Relaxed surfaces of NaCrSe2 (R-3m)

Miller indices refer to the conventional cell with roughly a = 3.7 Å, c = 20.4 Å. A slab's termination, or an adsorbate's site, needn't be the most stable one. Unless it was free, the lattice is the bulk crystal's, which may come from another functional.

A (0001) slab with Cr2Se8 beyond the crystal's formula (4 Cr, 2 Na and 12 Se atoms, net moment 12 μB), relaxed in r2SCAN+rVV10:
18
Lattice="3.7455 0 0 0 6.4873 0 0 0 32.2372" pbc="T T F"
Se 2.081 2.744 8.198
Se 2.08 0.745 9.099
Se 0.208 4.374 11.369
Se 2.081 1.071 11.537
Cr 2.081 3.341 12.71
Cr 0.208 6.412 12.8
Se 0.208 2.179 14.093
Se 2.081 5.393 14.172
Na 2.081 1.135 16.081
Na 0.208 4.271 16.156
Se 0.208 0.013 18.065
Se 2.081 3.228 18.144
Cr 2.081 5.481 19.438
Cr 0.208 2.065 19.527
Se 0.208 4.335 20.701
Se 2.081 1.032 20.868
Se 0.209 4.661 23.138
Se 0.208 2.662 24.04

A (0001) slab with CrSe2 beyond the crystal's formula (2 Cr, 1 Na and 4 Se atoms, net moment 5 μB), relaxed in r2SCAN+rVV10:
7
Lattice="3.7455 0 0 -1.8727 3.2437 0 0 0 24.2773" pbc="T T F"
Se 0 0 7.441
Cr 0 2.162 8.718
Se 1.873 1.081 10.146
Na 0 0 12.139
Se 0 2.162 14.131
Cr 1.873 1.081 15.559
Se 0 0 16.837

A (0001) slab (4 Cr, 4 Na and 8 Se atoms, net moment 12 μB), relaxed in r2SCAN+rVV10:
16
Lattice="3.7455 0 0 0 6.4873 0 0 0 28.2573" pbc="T T F"
Na 0 0.009 7.809
Se 0 2.2 9.398
Se 1.873 5.369 9.411
Cr 1.873 1.094 10.755
Cr 0 4.313 10.783
Se 0 0 12.136
Se 1.873 3.244 12.142
Na 0 2.147 14.136
Na 1.873 5.422 14.121
Se 1.873 1.082 16.122
Se 0 4.324 16.115
Cr 1.873 3.255 17.474
Cr 0 6.475 17.502
Se 0 2.199 18.846
Se 1.873 5.369 18.86
Na 1.873 1.072 20.448

A (0001) slab with Na2Se4 beyond the crystal's formula (2 Cr, 4 Na and 8 Se atoms, net moment 5.9 μB), relaxed in r2SCAN+rVV10:
14
Lattice="3.7455 0 0 0 6.4873 0 0 0 25.5186" pbc="T T F"
Se 3.743 5.07 7.177
Se 3.744 2.792 7.273
Na 1.871 3.869 9.317
Na 3.744 0.616 9.385
Se 1.872 1.646 11.391
Se 3.745 4.901 11.401
Cr 3.744 0.569 12.776
Cr 1.872 3.818 12.769
Se 3.745 2.732 14.131
Se 1.872 5.977 14.151
Na 3.744 4.936 16.109
Na 1.875 1.704 16.185
Se 0.004 0.631 18.236
Se 0.007 2.906 18.328

A (0001) slab with Na beyond the crystal's formula (2 Cr, 3 Na and 4 Se atoms, net moment 6.9 μB), relaxed in r2SCAN+rVV10:
9
Lattice="3.7455 0 0 -1.8727 3.2437 0 0 0 28.2573" pbc="T T F"
Na 0 0 7.519
Se 0 2.162 9.362
Cr 1.873 1.081 10.771
Se 0 0 12.138
Na 0 2.162 14.129
Se 1.873 1.081 16.119
Cr 0 0 17.487
Se 0 2.162 18.895
Na 1.873 1.081 20.738
